Relaxed structures from a DFT study of the gas-phase abstraction Ga(C2H5)3 + H → Ga(CH3CH)(C2H5)2 + H2

They can include metastable forms and fragments. Learned potentials proposed many of the starting structures.

A free molecule (6 C, 1 Ga and 14 H atoms, doublet), relaxed in ωB97X-D3(BJ):
21
pbc="F F F"
Ga 0.026 -0.032 0.001
C -0.365 1.638 -0.977
H -1.353 1.527 -1.46
H -0.507 2.443 -0.234
C 0.696 2.039 -2.008
H 1.682 2.185 -1.537
H 0.444 2.975 -2.534
H 0.828 1.259 -2.776
C -1.202 -0.733 1.383
H -0.631 -0.855 2.322
H -1.495 -1.759 1.095
C -2.444 0.133 1.62
H -3.044 0.242 0.701
H -2.172 1.153 1.939
H -3.11 -0.283 2.396
C 1.65 -1.023 -0.391
H 2.357 -0.665 -1.153
C 2.063 -2.298 0.274
H 3.049 -2.194 0.768
H 2.187 -3.115 -0.463
H 1.342 -2.639 1.034

The reactants' complex (6 C, 1 Ga and 16 H atoms, doublet), relaxed in ωB97X-D3(BJ):
23
pbc="F F F"
Ga -0.645 -0.485 0.73
C 0.438 -2.023 0.099
H -0.253 -2.888 0.067
H 0.739 -1.857 -0.95
C 1.655 -2.364 0.964
H 1.369 -2.531 2.016
H 2.181 -3.271 0.619
H 2.396 -1.547 0.963
C -1.986 0.329 -0.485
H -2.272 1.328 -0.118
H -2.898 -0.289 -0.387
C -1.557 0.388 -1.955
H -2.347 0.788 -2.613
H -1.289 -0.611 -2.338
H -0.669 1.028 -2.096
C 1.156 1.228 0.358
H 1.403 0.869 -0.647
H 1.728 0.79 1.185
C 0.513 2.559 0.537
H -0.195 2.785 -0.273
H -0.014 2.628 1.502
H 1.284 3.355 0.534
H -0.736 -0.211 2.289
